Relaxed structures: P3221 SiO2(10-10) on I41/amd ScPO4(110)

2 cells of SiO2(10-10) on 2 of ScPO4(110), with [0001] along [1-1-1]; the film is strained by +4.8% and −2.1% in the plane and −0.6% along its normal. The learned potential PET-MAD placed the film on the substrate, for up to three pairs of terminations. DFT then relaxed up to 6 Å on each side of the interface, with the rest of the substrate held and the rest of the film rigid, and the same atoms of each slab alone.

The interface (124 O, 16 P, 16 Sc and 30 Si atoms), relaxed in r2SCAN+rVV10:
186
Lattice="5.4712 0 0 0.6718 9.8337 0 0 0 53.76" pbc="T T F"
O 4.253 1.14 6.984
O 4.302 3.771 6.976
O 1.853 6.057 6.984
O 1.902 8.688 6.976
P 4.271 2.458 7.768
P 1.872 7.375 7.768
Sc 5.805 4.914 8.003
Sc 3.406 9.831 8.003
O 2.993 2.186 8.655
O 5.541 2.737 8.667
O 0.593 7.103 8.655
O 3.142 7.654 8.667
O 1.24 0.353 9.389
O 1.826 4.567 9.397
O 4.311 5.27 9.389
O 4.897 9.484 9.397
P 5.47 0.001 10.227
Sc 1.536 2.459 10.178
P 3.071 4.917 10.227
Sc 4.607 7.376 10.178
O 5.291 1.271 11.06
O 3.254 3.644 11.056
O 2.892 6.188 11.06
O 0.854 8.561 11.056
O 2.549 1.269 11.684
O 0.525 3.646 11.686
O 5.62 6.186 11.684
O 3.596 8.563 11.686
P 2.736 0 12.529
Sc 4.271 2.458 12.529
P 0.336 4.917 12.529
Sc 1.872 7.375 12.529
O 3.962 0.38 13.368
O 4.581 4.537 13.368
O 1.562 5.297 13.368
O 2.181 9.454 13.368
O 0.309 2.078 14.011
O 2.762 2.838 14.011
O 3.381 6.995 14.011
O 5.833 7.755 14.011
Sc 0 0 14.849
P 1.536 2.458 14.849
Sc 3.071 4.917 14.849
P 4.607 7.375 14.849
O 1.732 1.19 15.688
O 1.339 3.727 15.688
O 4.804 6.107 15.688
O 4.411 8.644 15.688
O 4.468 1.19 16.331
O 4.075 3.727 16.331
O 2.068 6.107 16.331
O 1.675 8.644 16.331
Sc 2.736 0 17.169
P 4.271 2.458 17.169
Sc 0.336 4.917 17.169
P 1.872 7.375 17.169
O 3.045 2.078 18.008
O 5.498 2.838 18.008
O 0.645 6.995 18.008
O 3.098 7.755 18.008
O 1.226 0.38 18.651
O 1.845 4.537 18.651
O 4.298 5.297 18.651
O 4.917 9.454 18.651
P 0 0 19.489
Sc 1.536 2.458 19.489
P 3.071 4.917 19.489
Sc 4.607 7.375 19.489
O 5.268 1.274 20.324
O 3.271 3.644 20.327
O 2.869 6.194 20.318
O 0.874 8.56 20.323
O 2.504 1.364 21.023
O 0.558 3.558 20.996
O 5.572 6.099 20.985
O 3.639 8.661 20.985
Sc 4.27 2.457 21.73
P 0.352 4.847 21.839
Sc 1.875 7.377 21.843
P 2.726 0.069 21.858
O 1.581 5.222 22.649
O 3.955 0.567 22.668
O 4.609 4.345 22.666
O 2.18 9.517 22.683
O 3.398 7.001 23.171
O 5.857 7.723 23.221
Sc 3.138 5.097 24.14
P 4.608 7.368 24.107
Sc 6.075 9.646 24.184
O 0.465 1.819 24.316
O 2.66 3.072 24.279
O 4.362 8.667 24.833
O 4.811 6.086 24.875
P 1.589 2.423 25.154
O 2.181 5.672 25.683
O 1.451 9.105 25.806
O 2.303 1.355 26.037
O 0.943 3.44 26.142
Si 1.603 0.083 26.882
Si 1.727 4.741 26.871
O 3.016 4.103 27.624
O 3.439 9.098 27.614
O 0.751 5.412 27.93
O 0.662 0.757 28.008
O 4.023 2.007 28.827
O 4.321 6.926 28.798
Si 3.846 8.443 29.026
Si 3.457 3.497 29.051
Si 5.121 0.901 29.248
Si 5.373 5.789 29.239
O 5.058 9.34 29.624
O 4.578 4.459 29.722
O 2.14 3.404 29.988
O 2.563 8.395 30.021
O 0.845 6.366 30.415
O 0.451 1.403 30.551
Si 1.567 2.41 31.124
Si 1.924 7.362 31.096
O 2.792 1.545 31.722
O 3.115 6.465 31.724
O 0.929 3.299 32.293
O 1.265 8.216 32.293
O 4.145 4.41 32.95
O 4.481 9.326 32.95
Si 3.281 0.996 33.154
Si 3.617 5.913 33.154
Si 5.263 3.358 33.435
Si 5.599 8.275 33.435
O 4.499 1.944 33.68
O 4.835 6.861 33.68
O 2.031 0.936 34.194
O 2.367 5.853 34.194
O 0.535 3.902 34.764
O 0.871 8.819 34.764
Si 1.722 4.867 35.308
Si 2.057 9.784 35.308
O 2.921 3.972 35.917
O 3.257 8.889 35.917
O 0.761 0.841 36.489
O 1.097 5.758 36.489
O 3.977 1.951 37.145
O 4.313 6.868 37.145
Si 3.449 3.455 37.35
Si 3.785 8.371 37.35
Si 5.095 0.899 37.631
Si 5.431 5.816 37.631
O 4.667 4.402 37.875
O 5.003 9.319 37.875
O 2.199 3.395 38.389
O 2.535 8.311 38.389
O 0.367 1.444 38.959
O 0.703 6.36 38.959
Si 1.553 2.409 39.504
Si 1.889 7.326 39.504
O 2.753 1.514 40.112
O 3.089 6.431 40.112
O 0.929 3.299 40.684
O 1.265 8.216 40.684
O 4.145 4.41 41.34
O 4.481 9.326 41.34
Si 3.281 0.996 41.545
Si 3.617 5.913 41.545
Si 5.268 3.356 41.827
Si 5.603 8.273 41.827
O 4.492 1.948 42.092
O 4.827 6.865 42.092
O 2.008 0.964 42.564
O 2.343 5.881 42.564
O 0.575 3.881 43.147
O 0.911 8.797 43.147
Si 1.727 4.885 43.688
Si 2.062 9.802 43.688
O 2.987 4.139 44.349
O 3.323 9.056 44.349
O 0.595 0.921 44.773
O 0.93 5.838 44.773
Si 4.788 0.861 45.685
O 3.917 2.142 45.735
Si 5.124 5.777 45.685
O 4.253 7.059 45.735
Si 3.167 3.621 45.937
Si 3.503 8.537 45.937
O 4.545 4.502 46.366
O 4.881 9.419 46.366
O 1.885 3.706 46.764
O 2.22 8.623 46.764

The strained slab of P3221 SiO2(10-10) alone (60 O and 30 Si atoms), relaxed in r2SCAN+rVV10:
90
Lattice="5.4712 0 0 0.6718 9.8337 0 0 0 34.56" pbc="T T F"
O 2.043 1.17 6.845
O 2.584 6.448 7.176
Si 1.792 0.329 8.067
Si 2.21 5.412 8.203
O 3.069 4.146 8.708
O 3.416 9.035 8.704
O 0.577 0.516 9.102
O 0.899 5.459 9.124
O 3.994 1.95 9.869
O 4.309 6.857 9.925
Si 3.478 3.458 10.113
Si 3.806 8.38 10.12
Si 5.075 0.832 10.337
Si 5.402 5.749 10.371
O 4.636 4.381 10.785
O 4.968 9.31 10.775
O 2.176 3.381 11.078
O 2.499 8.308 11.082
O 0.442 1.407 11.592
O 0.784 6.312 11.617
Si 1.56 2.399 12.206
Si 1.9 7.319 12.211
O 2.77 1.52 12.821
O 3.114 6.442 12.821
O 0.927 3.285 13.391
O 1.263 8.202 13.391
O 4.143 4.395 14.048
O 4.479 9.312 14.048
Si 3.28 0.982 14.252
Si 3.616 5.898 14.252
Si 5.261 3.343 14.533
Si 5.597 8.26 14.533
O 4.498 1.929 14.778
O 4.834 6.846 14.778
O 2.03 0.922 15.292
O 2.366 5.838 15.292
O 0.534 3.888 15.862
O 0.87 8.804 15.862
Si 1.72 4.853 16.406
Si 2.056 9.77 16.406
O 2.92 3.958 17.015
O 3.256 8.874 17.015
O 0.76 0.826 17.586
O 1.095 5.743 17.586
O 3.975 1.937 18.243
O 4.311 6.854 18.243
Si 3.448 3.44 18.448
Si 3.784 8.357 18.448
Si 5.094 0.885 18.729
Si 5.429 5.802 18.729
O 4.666 4.388 18.973
O 5.002 9.305 18.973
O 2.198 3.38 19.487
O 2.534 8.297 19.487
O 0.366 1.429 20.057
O 0.702 6.346 20.057
Si 1.552 2.394 20.601
Si 1.888 7.311 20.601
O 2.752 1.499 21.21
O 3.088 6.416 21.21
O 0.927 3.285 21.782
O 1.263 8.202 21.782
O 4.143 4.395 22.438
O 4.479 9.312 22.438
Si 3.28 0.982 22.643
Si 3.616 5.898 22.643
Si 5.266 3.342 22.925
Si 5.602 8.258 22.925
O 4.49 1.933 23.189
O 4.826 6.85 23.189
O 2.006 0.95 23.662
O 2.342 5.867 23.662
O 0.574 3.866 24.245
O 0.909 8.783 24.245
Si 1.725 4.871 24.786
Si 2.061 9.788 24.786
O 2.985 4.124 25.447
O 3.321 9.041 25.447
O 0.593 0.907 25.871
O 0.929 5.824 25.871
Si 4.787 0.846 26.783
O 3.916 2.128 26.833
Si 5.123 5.763 26.783
O 4.252 7.045 26.833
Si 3.165 3.606 27.035
Si 3.501 8.523 27.035
O 4.543 4.487 27.464
O 4.879 9.404 27.464
O 1.883 3.691 27.862
O 2.219 8.608 27.862

The interface (124 O, 16 P, 16 Sc and 30 Si atoms), relaxed in r2SCAN+rVV10:
186
Lattice="5.4712 0 0 0.6718 9.8337 0 0 0 53.76" pbc="T T F"
O 4.253 1.14 7.066
O 4.302 3.771 7.058
O 1.853 6.057 7.066
O 1.902 8.688 7.058
P 4.271 2.458 7.85
P 1.872 7.375 7.85
Sc 5.805 4.914 8.085
Sc 3.406 9.831 8.085
O 2.993 2.186 8.737
O 5.541 2.737 8.749
O 0.593 7.103 8.737
O 3.142 7.654 8.749
O 1.24 0.353 9.471
O 1.826 4.567 9.479
O 4.311 5.27 9.471
O 4.897 9.484 9.479
P 5.47 0.001 10.309
Sc 1.536 2.459 10.26
P 3.071 4.917 10.309
Sc 4.607 7.376 10.26
O 5.291 1.271 11.142
O 3.254 3.644 11.137
O 2.892 6.188 11.142
O 0.854 8.561 11.137
O 2.549 1.269 11.766
O 0.525 3.646 11.768
O 5.62 6.186 11.766
O 3.596 8.563 11.768
P 2.736 0 12.611
Sc 4.271 2.458 12.611
P 0.336 4.917 12.611
Sc 1.872 7.375 12.611
O 3.962 0.38 13.45
O 4.581 4.537 13.45
O 1.562 5.297 13.45
O 2.181 9.454 13.45
O 0.309 2.078 14.092
O 2.762 2.838 14.092
O 3.381 6.995 14.092
O 5.833 7.755 14.092
Sc 0 0 14.931
P 1.536 2.458 14.931
Sc 3.071 4.917 14.931
P 4.607 7.375 14.931
O 1.732 1.19 15.77
O 1.339 3.727 15.77
O 4.804 6.107 15.77
O 4.411 8.644 15.77
O 4.468 1.19 16.413
O 4.075 3.727 16.413
O 2.068 6.107 16.413
O 1.675 8.644 16.413
Sc 2.736 0 17.251
P 4.271 2.458 17.251
Sc 0.336 4.917 17.251
P 1.872 7.375 17.251
O 3.045 2.078 18.09
O 5.498 2.838 18.09
O 0.645 6.995 18.09
O 3.098 7.755 18.09
O 1.226 0.38 18.733
O 1.845 4.537 18.733
O 4.298 5.297 18.733
O 4.917 9.454 18.733
P 0 0 19.571
Sc 1.536 2.458 19.571
P 3.071 4.917 19.571
Sc 4.607 7.375 19.571
O 5.279 1.272 20.417
O 3.265 3.644 20.41
O 2.879 6.197 20.399
O 0.864 8.567 20.424
O 2.555 1.254 21.027
O 5.601 6.185 21.033
O 0.547 3.624 21.063
O 3.58 8.552 21.071
P 2.741 0.004 21.885
Sc 4.249 2.48 21.916
P 0.353 4.916 21.881
Sc 1.88 7.34 21.893
O 3.989 0.368 22.709
O 4.581 4.526 22.698
O 1.598 5.33 22.674
O 2.213 9.505 22.789
O 5.822 7.844 23.332
O 2.695 2.67 23.362
O 0.24 2.005 23.478
O 3.329 7.101 23.459
Sc 6.132 9.817 24.085
P 4.637 7.375 24.231
P 1.452 2.599 24.259
Sc 3.172 4.891 24.271
O 1.297 3.93 24.892
O 4.897 6.141 25.013
O 4.477 8.714 25.083
O 1.531 1.44 25.376
O 4.073 3.686 25.513
O 2.612 5.553 26.415
O 0.907 8.074 26.393
O 3.437 0.503 26.821
Si 3.559 4.211 26.922
Si 4.7 8.739 26.938
Si 2.178 1.496 26.983
Si 2.009 7.001 27.06
O 3.416 7.775 27.239
O 2.614 2.977 27.464
O 0.901 1.061 27.879
O 4.694 4.605 28.028
O 1.248 6.404 28.336
O 5.268 8.961 28.46
Si 0.366 5.243 29.013
Si 0.146 0.205 29.064
O 1.408 4.188 29.675
O 2.013 9.204 29.722
O 4.833 1.071 30.191
O 5.114 5.982 30.224
O 2.614 2.224 30.889
O 2.912 7.107 30.944
Si 2.049 3.72 31.094
Si 2.424 8.614 31.145
Si 3.713 1.152 31.394
Si 4.049 6.069 31.394
O 3.286 4.655 31.638
O 3.622 9.572 31.638
O 0.818 3.647 32.152
O 1.154 8.564 32.152
O 4.457 1.696 32.722
O 4.793 6.613 32.722
Si 5.643 2.662 33.267
Si 5.979 7.578 33.267
O 1.371 1.766 33.875
O 1.707 6.683 33.875
O 5.019 3.552 34.447
O 5.354 8.469 34.447
O 2.763 4.662 35.103
O 3.099 9.579 35.103
Si 1.9 1.249 35.308
Si 2.235 6.166 35.308
Si 3.881 3.611 35.589
Si 4.217 8.527 35.589
O 3.118 2.197 35.833
O 3.454 7.114 35.833
O 0.65 1.189 36.348
O 0.986 6.106 36.348
O 4.625 4.155 36.917
O 4.961 9.072 36.917
Si 5.475 0.203 37.462
Si 5.811 5.12 37.462
O 1.54 4.225 38.07
O 1.875 9.142 38.07
O 4.851 1.094 38.642
O 5.186 6.01 38.642
O 2.595 2.204 39.299
O 2.931 7.121 39.299
Si 2.067 3.707 39.504
Si 2.403 8.624 39.504
Si 3.713 1.152 39.785
Si 4.049 6.069 39.785
O 3.286 4.655 40.029
O 3.622 9.572 40.029
O 0.818 3.647 40.543
O 1.154 8.564 40.543
O 4.478 1.68 41.11
O 4.813 6.597 41.11
Si 5.641 2.666 41.657
Si 5.977 7.583 41.657
O 1.396 1.814 42.281
O 1.732 6.731 42.281
O 4.997 3.546 42.838
O 5.333 8.462 42.838
O 2.791 4.727 43.525
O 3.127 9.643 43.525
Si 1.918 1.312 43.719
Si 2.254 6.229 43.719
Si 3.89 3.656 44.007
Si 4.226 8.573 44.007
O 3.103 2.266 44.272
O 3.439 7.183 44.272
O 0.629 1.189 44.726
O 0.965 6.106 44.726
O 4.684 4.2 45.312
O 5.02 9.117 45.312
Si 0.639 4.832 45.684
Si 0.975 9.748 45.684
O 1.609 4.273 46.698
O 1.945 9.19 46.698

The strained slab of P3221 SiO2(10-10) alone (60 O and 30 Si atoms), relaxed in r2SCAN+rVV10:
90
Lattice="5.4712 0 0 0.6718 9.8337 0 0 0 34.56" pbc="T T F"
O 4.657 3.984 6.724
O 2.487 5.449 7.646
O 5.98 7.799 7.617
O 3.345 0.275 7.746
Si 3.735 4.329 7.888
Si 1.858 6.839 8.199
O 3.217 7.785 8.308
Si 4.636 8.565 8.255
Si 2.415 1.405 8.393
O 2.826 2.898 8.424
O 1.025 1.024 9.102
O 4.567 4.71 9.325
O 1.222 6.433 9.617
O 5.154 9.09 9.701
Si 5.795 5.237 10.232
Si 0.159 0.219 10.294
O 1.375 4.142 10.865
O 1.988 9.171 10.936
O 4.857 1.099 11.411
O 5.177 5.981 11.515
O 2.614 2.218 12.089
O 2.919 7.107 12.148
Si 2.037 3.725 12.288
Si 2.421 8.6 12.367
Si 3.711 1.149 12.61
Si 4.047 6.066 12.61
O 3.283 4.652 12.854
O 3.619 9.569 12.854
O 0.815 3.644 13.368
O 1.151 8.561 13.368
O 4.454 1.693 13.938
O 4.79 6.61 13.938
Si 5.64 2.659 14.483
Si 5.976 7.575 14.483
O 1.369 1.764 15.091
O 1.705 6.68 15.091
O 5.016 3.549 15.663
O 5.352 8.466 15.663
O 2.76 4.659 16.32
O 3.096 9.576 16.32
Si 1.897 1.246 16.524
Si 2.233 6.163 16.524
Si 3.878 3.607 16.805
Si 4.214 8.524 16.805
O 3.115 2.194 17.05
O 3.451 7.111 17.05
O 0.647 1.186 17.564
O 0.983 6.103 17.564
O 4.622 4.152 18.134
O 4.958 9.069 18.134
Si 5.472 0.2 18.678
Si 5.808 5.117 18.678
O 1.537 4.222 19.286
O 1.873 9.139 19.286
O 4.848 1.091 19.858
O 5.184 6.007 19.858
O 2.592 2.201 20.515
O 2.928 7.118 20.515
Si 2.065 3.704 20.72
Si 2.401 8.621 20.72
Si 3.711 1.149 21.001
Si 4.047 6.066 21.001
O 3.283 4.652 21.245
O 3.619 9.569 21.245
O 0.815 3.644 21.759
O 1.151 8.561 21.759
O 4.475 1.677 22.326
O 4.811 6.594 22.326
Si 5.639 2.663 22.873
Si 5.974 7.58 22.873
O 1.394 1.811 23.497
O 1.73 6.728 23.497
O 4.994 3.542 24.054
O 5.33 8.459 24.054
O 2.788 4.724 24.741
O 3.124 9.64 24.741
Si 1.915 1.309 24.936
Si 2.251 6.225 24.936
Si 3.887 3.653 25.223
Si 4.223 8.57 25.223
O 3.1 2.263 25.488
O 3.436 7.18 25.488
O 0.626 1.186 25.942
O 0.962 6.103 25.942
O 4.681 4.197 26.528
O 5.017 9.114 26.528
Si 0.636 4.829 26.901
Si 0.972 9.745 26.901
O 1.606 4.27 27.914
O 1.942 9.187 27.914
